Relaxed structures: LaOCl on MgPSe3

In the stack, the two sheets are strained by up to about 3% to share a cell.

The stack (Cl30La30Mg14O30P14Se42), relaxed in r2SCAN+rVV10:
160
Lattice="16.6748 0 0 -8.5757 14.5758 0 0 0 26.375" pbc="T T F"
Se 11.135 0.013 6.997
Se 14.696 0.673 6.991
Se 1.529 1.412 6.989
Se 5.151 2.09 6.986
Se 8.711 2.755 6.994
Se 12.218 3.495 6.997
Se -0.847 4.174 6.993
Se 2.718 4.841 6.989
Se 6.228 5.574 6.987
Se 9.845 6.262 6.997
Se -3.273 6.923 6.997
Se 0.242 7.655 6.994
Se 3.851 8.345 6.985
Se 7.408 9.003 6.983
Se 10.932 9.734 6.99
Se -2.138 10.419 6.998
Se 1.419 11.092 6.995
Se 4.939 11.819 6.99
Se 8.553 12.502 6.985
Se -4.561 13.172 6.991
Se -1.049 13.898 7.001
P 7.126 1.386 7.615
P 1.133 3.475 7.609
P 11.82 5.557 7.623
P 5.823 7.635 7.607
P -0.16 9.717 7.616
P -6.143 11.799 7.602
P 4.535 13.88 7.611
Mg 3.544 0.71 8.68
Mg 14.241 2.763 8.681
Mg 4.707 4.148 8.744
Mg 8.258 4.864 8.674
Mg -1.293 6.236 8.746
Mg 2.274 6.949 8.675
Mg 9.382 8.347 8.747
Mg -3.723 9.017 8.691
Mg 3.404 10.425 8.743
Mg 6.972 11.087 8.675
Mg 0.979 13.195 8.694
Mg 10.691 2.093 8.756
Mg -2.592 12.484 8.755
Mg 8.092 14.569 8.75
P 7.119 1.39 9.836
P 1.133 3.472 9.829
P 11.821 5.552 9.848
P 5.824 7.63 9.826
P -0.157 9.712 9.838
P -6.153 11.8 9.818
P 4.541 13.878 9.831
Se 5.529 0.024 10.448
Se 12.713 1.366 10.447
Se 3.109 2.756 10.433
Se 6.721 3.461 10.429
Se 0.741 5.538 10.446
Se 4.245 6.25 10.433
Se 7.804 6.934 10.433
Se 1.829 9.017 10.442
Se 8.934 10.429 10.425
Se 6.518 13.17 10.442
Se -6.558 13.86 10.429
Se 9.096 0.686 10.465
Se -0.446 2.101 10.46
Se 10.231 4.182 10.459
Se 13.801 4.841 10.454
Se 11.416 7.618 10.46
Se -1.743 8.34 10.45
Se 5.428 9.691 10.454
Se -4.183 11.097 10.462
Se -0.565 11.774 10.459
Se 2.957 12.513 10.456
Cl 15.027 0.654 13.987
Cl 11.122 1.628 13.991
Cl 7.223 2.585 14.005
Cl 3.316 3.585 14.009
Cl -0.601 4.536 13.99
Cl 12.17 5.515 13.989
Cl 8.275 6.477 14.013
Cl 4.365 7.472 14
Cl 0.445 8.425 13.994
Cl -3.453 9.398 13.991
Cl 9.323 10.374 14.019
Cl 5.407 11.349 13.989
Cl 1.496 12.312 13.995
Cl -2.402 13.279 13.995
Cl -6.307 14.27 14.017
La 8.649 0.17 15.425
La 4.743 1.141 15.429
La 0.834 2.115 15.428
La 13.603 3.086 15.425
La 9.698 4.057 15.426
La 5.79 5.029 15.431
La 1.882 6.002 15.427
La -2.024 6.974 15.425
La 10.746 7.943 15.427
La 6.837 8.917 15.43
La 2.931 9.889 15.426
La -0.976 10.86 15.425
La -4.88 11.83 15.429
La 7.884 12.804 15.43
La 3.979 13.775 15.426
O 0.309 0.171 16.673
O 6.695 0.655 16.673
O 13.079 1.142 16.672
O 2.788 1.629 16.674
O 9.173 2.113 16.673
O -1.119 2.599 16.672
O 5.266 3.085 16.673
O 11.65 3.571 16.671
O 1.358 4.058 16.673
O 7.743 4.542 16.674
O -2.548 5.029 16.671
O 3.836 5.516 16.674
O 10.222 6 16.674
O -0.071 6.486 16.672
O 6.313 6.973 16.674
O -3.977 7.458 16.672
O 2.406 7.945 16.672
O 8.791 8.43 16.674
O -1.5 8.916 16.672
O 4.884 9.403 16.673
O -5.405 9.887 16.674
O 0.978 10.373 16.672
O 7.36 10.86 16.674
O -2.929 11.344 16.673
O 3.455 11.831 16.672
O -6.836 12.318 16.674
O -0.452 12.802 16.673
O 5.932 13.289 16.673
O -4.357 13.774 16.674
O 2.026 14.26 16.671
La 15.032 0.657 17.919
La 11.126 1.629 17.917
La 7.22 2.6 17.918
La 3.312 3.572 17.918
La -0.595 4.544 17.918
La 12.174 5.515 17.918
La 8.268 6.487 17.917
La 4.36 7.459 17.918
La 0.453 8.431 17.917
La -3.452 9.402 17.918
La 9.316 10.374 17.917
La 5.408 11.346 17.919
La 1.501 12.318 17.917
La -2.404 13.289 17.918
La -6.311 14.261 17.917
Cl 8.649 0.169 19.353
Cl 4.741 1.141 19.352
Cl 0.834 2.113 19.352
Cl 13.603 3.085 19.352
Cl 9.696 4.056 19.353
Cl 5.789 5.028 19.352
Cl 1.883 6 19.352
Cl -2.024 6.971 19.352
Cl 10.744 7.943 19.353
Cl 6.837 8.915 19.352
Cl 2.931 9.887 19.352
Cl -0.975 10.858 19.353
Cl -4.883 11.83 19.352
Cl 7.885 12.802 19.352
Cl 3.979 13.774 19.352
